Relaxed surfaces of SrLa2O4 (Fd-3m)

Miller indices refer to the conventional cell with roughly a = 10.4 Å. A slab's termination, or an adsorbate's site, needn't be the most stable one. Unless it was free, the lattice is the bulk crystal's, which may come from another functional.

A (100) slab with F added as an adsorbate (1 F, 8 La, 16 O and 4 Sr atoms, net moment 1 μB), relaxed in r2SCAN with the first 18 atoms held:
29
Lattice="7.2982 0 0 0 7.2982 0 0 0 25.9612" pbc="T T F"
O 3.673 1.958 7.117
O 7.274 1.958 7.117
La 1.825 0.913 7.207
Sr 5.474 0.572 7.867
O 1.825 5.454 8.771
La 0.018 3.702 9.019
La 3.631 3.702 9.019
O 5.474 5.278 9.089
O 1.825 2.049 9.226
O 5.474 2.216 9.459
Sr 1.825 0 10.44
O 3.853 3.649 11.586
O 7.094 3.649 11.586
La 5.474 1.825 11.731
La 5.474 5.474 11.731
O 3.853 0 11.875
O 7.094 0 11.875
Sr 1.825 3.649 13.021
O 1.777 1.462 14.04
O 5.395 5.769 14.034
La 3.551 0.068 14.192
O 5.382 1.613 14.229
La 7.246 0.097 14.434
O 1.847 5.643 14.559
Sr 5.444 3.855 15.518
F 0.218 2.903 16.235
O 7.036 5.864 16.532
La 1.555 4.758 16.661
O 3.534 4.167 16.917

A (100) slab with F added as an adsorbate (1 F, 8 La, 16 O and 4 Sr atoms, net moment 1 μB), relaxed in r2SCAN with the first 18 atoms held:
29
Lattice="7.2982 0 0 0 7.2982 0 0 0 25.9612" pbc="T T F"
O 3.673 1.958 7.117
O 7.274 1.958 7.117
La 1.825 0.913 7.207
Sr 5.474 0.572 7.867
O 1.825 5.454 8.771
La 0.018 3.702 9.019
La 3.631 3.702 9.019
O 5.474 5.278 9.089
O 1.825 2.049 9.226
O 5.474 2.216 9.459
Sr 1.825 0 10.44
O 3.853 3.649 11.586
O 7.094 3.649 11.586
La 5.474 1.825 11.731
La 5.474 5.474 11.731
O 3.853 0 11.875
O 7.094 0 11.875
Sr 1.825 3.649 13.021
O 5.407 5.762 14.045
O 1.715 1.523 14.18
O 5.544 1.624 14.249
La 3.595 0.178 14.333
La 0.013 7.265 14.331
O 1.926 5.661 14.429
Sr 5.561 3.822 15.415
O 3.505 3.582 16.547
O 7.18 5.411 16.456
La 1.962 4.984 16.626
F 3.269 6.89 16.698

A (100) slab (8 La, 16 O and 4 Sr atoms), relaxed in r2SCAN with the first 18 atoms held:
28
Lattice="7.2982 0 0 0 7.2982 0 0 0 25.9612" pbc="T T F"
O 3.673 1.958 7.117
O 7.274 1.958 7.117
La 1.825 0.913 7.207
Sr 5.474 0.572 7.867
O 1.825 5.454 8.771
La 0.018 3.702 9.019
La 3.631 3.702 9.019
O 5.474 5.278 9.089
O 1.825 2.049 9.226
O 5.474 2.216 9.459
Sr 1.825 0 10.44
O 3.853 3.649 11.586
O 7.094 3.649 11.586
La 5.474 1.825 11.731
La 5.474 5.474 11.731
O 3.853 0 11.875
O 7.094 0 11.875
Sr 1.825 3.649 13.021
O 5.474 5.866 14.003
O 1.824 5.698 14.235
La 0.018 0.052 14.445
La 3.631 0.053 14.444
O 5.473 1.629 14.375
O 1.825 1.808 14.694
Sr 5.475 4.216 15.59
La 1.825 4.558 16.25
O 3.674 5.602 16.342
O 7.274 5.603 16.342

A (100) slab with F added as an adsorbate (1 F, 8 La, 16 O and 4 Sr atoms, net moment 1 μB), relaxed in HSE06+D4 with the first 18 atoms held:
29
Lattice="7.2982 0 0 0 7.2982 0 0 0 25.9612" pbc="T T F"
O 3.673 1.958 7.117
O 7.274 1.958 7.117
La 1.825 0.913 7.207
Sr 5.474 0.572 7.867
O 1.825 5.454 8.771
La 0.018 3.702 9.019
La 3.631 3.702 9.019
O 5.474 5.278 9.089
O 1.825 2.049 9.226
O 5.474 2.216 9.459
Sr 1.825 0 10.44
O 3.853 3.649 11.586
O 7.094 3.649 11.586
La 5.474 1.825 11.731
La 5.474 5.474 11.731
O 3.853 0 11.875
O 7.094 0 11.875
Sr 1.825 3.649 13.021
O 1.792 1.462 14.018
O 5.405 5.767 14.012
La 3.558 0.072 14.162
O 5.385 1.61 14.197
La 7.262 0.104 14.374
O 1.842 5.664 14.506
Sr 5.431 3.848 15.462
F 0.226 3.007 16.194
O 7.111 6.005 16.546
La 1.587 4.826 16.613
O 3.544 4.22 16.836

A (100) slab (8 La, 16 O and 4 Sr atoms), relaxed in HSE06+D4 with the first 18 atoms held:
28
Lattice="7.2982 0 0 0 7.2982 0 0 0 25.9612" pbc="T T F"
O 3.673 1.958 7.117
O 7.274 1.958 7.117
La 1.825 0.913 7.207
Sr 5.474 0.572 7.867
O 1.825 5.454 8.771
La 0.018 3.702 9.019
La 3.631 3.702 9.019
O 5.474 5.278 9.089
O 1.825 2.049 9.226
O 5.474 2.216 9.459
Sr 1.825 0 10.44
O 3.853 3.649 11.586
O 7.094 3.649 11.586
La 5.474 1.825 11.731
La 5.474 5.474 11.731
O 3.853 0 11.875
O 7.094 0 11.875
Sr 1.825 3.649 13.021
O 5.474 5.865 13.982
O 1.825 5.69 14.23
O 5.474 1.604 14.303
La 0.018 0.083 14.381
La 3.631 0.083 14.381
O 1.825 1.755 14.591
Sr 5.474 4.355 15.651
La 1.825 4.684 16.245
O 3.67 5.711 16.345
O 7.277 5.711 16.345
